Relaxed point defects in PrThCrN3 (Imm2)

Each is one defect in a periodic cell, named by the atoms that it adds and removes. Nearby atoms may have rearranged, and its site needn't be the most stable one. Unless it was free, the lattice is the bulk crystal's, which may come from another functional.

One N vacancy (Cr12N35Pr12Th12, net moment 1.5 μB), relaxed in r2SCAN+rVV10:
71
Lattice="-5.3398 5.7056 6.439 -5.3398 -5.7056 6.439 24.9177 0 -12.879" pbc="T T T"
N 21.344 0.144 -10.848
N 19.602 -1.891 -8.595
N 19.572 1.902 -8.577
Pr 17.79 -0.012 -8.271
Cr 15.984 -1.969 -6.495
Cr 15.981 1.902 -6.492
Cr 19.6 1.902 -6.476
N 12.483 -0.008 -6.404
N 16.012 -0.043 -6.364
Th 17.8 -0.001 -4.562
Th 17.8 3.805 -4.562
Th 14.201 -3.804 -4.482
Th 17.829 -3.804 -4.522
Th 10.688 0.005 -4.538
Th 14.249 -0.003 -4.524
Th 14.249 3.806 -4.524
N 16.004 -2.045 -4.409
N 12.448 -1.892 -4.36
N 12.498 1.902 -4.373
N 16.006 1.902 -4.377
N 14.262 -0.011 -2.156
N 10.664 -3.804 -2.149
N 7.12 -0.002 -2.149
N 10.673 0.063 -2.144
N 10.673 3.741 -2.144
Pr 8.91 -1.891 -1.864
Pr 8.872 1.902 -1.897
Pr 12.493 1.902 -1.873
Pr 12.45 -1.89 -1.832
Cr 10.645 0.067 -0.056
Cr 7.161 -3.804 -0.04
N 3.55 -1.907 0.029
N 7.143 -1.894 0.035
Cr 3.537 -0.007 -0.047
Cr 7.14 0.009 -0.033
N 3.552 1.902 0.034
N 7.107 1.902 0.032
Cr 7.14 3.795 -0.033
N 10.672 -1.859 0.075
Th 1.776 -1.899 1.926
Th 5.348 -1.907 1.901
Th 1.796 1.902 1.934
Th 5.33 1.902 1.905
N 3.54 -3.804 2.06
N 0.036 0.001 2.07
N 3.553 -0.008 2.068
N 7.108 -0.01 2.079
N 3.553 3.811 2.068
N -1.791 -1.894 4.267
N 1.781 -1.899 4.29
N -1.776 1.902 4.284
N 1.802 1.902 4.293
Pr -3.544 -3.804 4.551
Pr -0.013 -3.804 4.584
Pr -3.557 0.011 4.554
Pr 0.008 -0.001 4.591
Pr 3.57 -0.011 4.575
Pr -3.557 3.793 4.554
Pr 0.008 3.805 4.591
Cr -5.3 -1.913 6.399
Cr -1.803 -1.895 6.392
Cr -1.801 1.902 6.398
N -5.298 -3.804 6.456
N -5.328 -0.011 6.472
N -1.79 0.005 6.468
N -5.328 3.814 6.472
Th -3.564 -0.003 8.365
N -5.304 -1.903 8.509
N -5.341 1.902 8.507
N -7.13 -0.008 10.706
Cr -10.64 0.011 12.838
